Crystal record: Fr3TeS (P-6)

This crystal was derived from Fr3TeSe (P-6; itself a constructed crystal) by replacing Se by S.

How was it computed?
The geometry is from r2SCAN (our DFT code, 500 eV cutoff) under symmetry constraints. Single-point runs followed with the hybrid HSE06 (our DFT code). Values from PBEsol (our DFT code) and the machine-learned potential PET-MAD-S 1.6 follow a separate relaxation.

Computing times, on virtual CPUs of a shared AMD EPYC server
Method | k-points | One run
r2SCAN (our DFT code) | 3×3×4 | 84 s on 1 CPU
PBEsol (our DFT code) | 3×3×4 | 53 s on 1 CPU
rMGGAC (VASP) | 3×3×4 | not given
r2SCAN+rVV10 (our DFT code) | 3×3×4 | 33 s on 2 CPUs
HSE06 (our DFT code) | 2×2×2 | 41 s on 2 CPUs
PET-MAD-S 1.6 | n/a | under 1 s on 1 CPU
One run is the wall time to compute the 10-atom cell from scratch, at fixed geometry with those k-points, plus any analysis of its bands, orbitals and charges, which differs between methods.

Spin-orbit coupling is left out of the properties listed below, though the crystal holds Te. The formation energy's elemental references include the S8 molecule.

Where are the atoms?
The crystal is hexagonal, P-6 (No. 174), with a = 9.680 Å, c = 6.102 Å. Its sites are S 2i (2/3, 1/3, 0.326); Te 1a (0, 0, 0), 1d (1/3, 2/3, 1/2); Fr 3j (0.0242, 0.6007, 0), 3k (0.2841, 0.0404, 1/2). Fr has 2 S at 3.52 to 3.70 and 3 Te at 3.88 to 4.09 Å.

What does the calculation predict?
Band gap (eV): r2SCAN gives 1.87, HSE06 gives 2.23, PBEsol gives 1.39
Formation energy (eV/atom): r2SCAN gives −1.144, PBEsol gives −0.938, PET-MAD-S 1.6 gives −1.078
Volume per atom (Å³): r2SCAN gives 49.52, PBEsol gives 46.52, PET-MAD-S 1.6 gives 46.51
Mean static permittivity: r2SCAN gives 8.0, PBEsol gives 8.7
Bulk modulus (GPa): PBEsol gives 14, PET-MAD-S 1.6 gives 14
Harmonic-mean electron mass (m_e): r2SCAN gives 0.272, PBEsol gives 0.239

In r2SCAN the gap is indirect; the valence edge is mainly S p and Te p; the conduction edge is mainly Fr s.

What is known of its stability?
At 0 K, r2SCAN finds no imaginary vibration at the zone centre.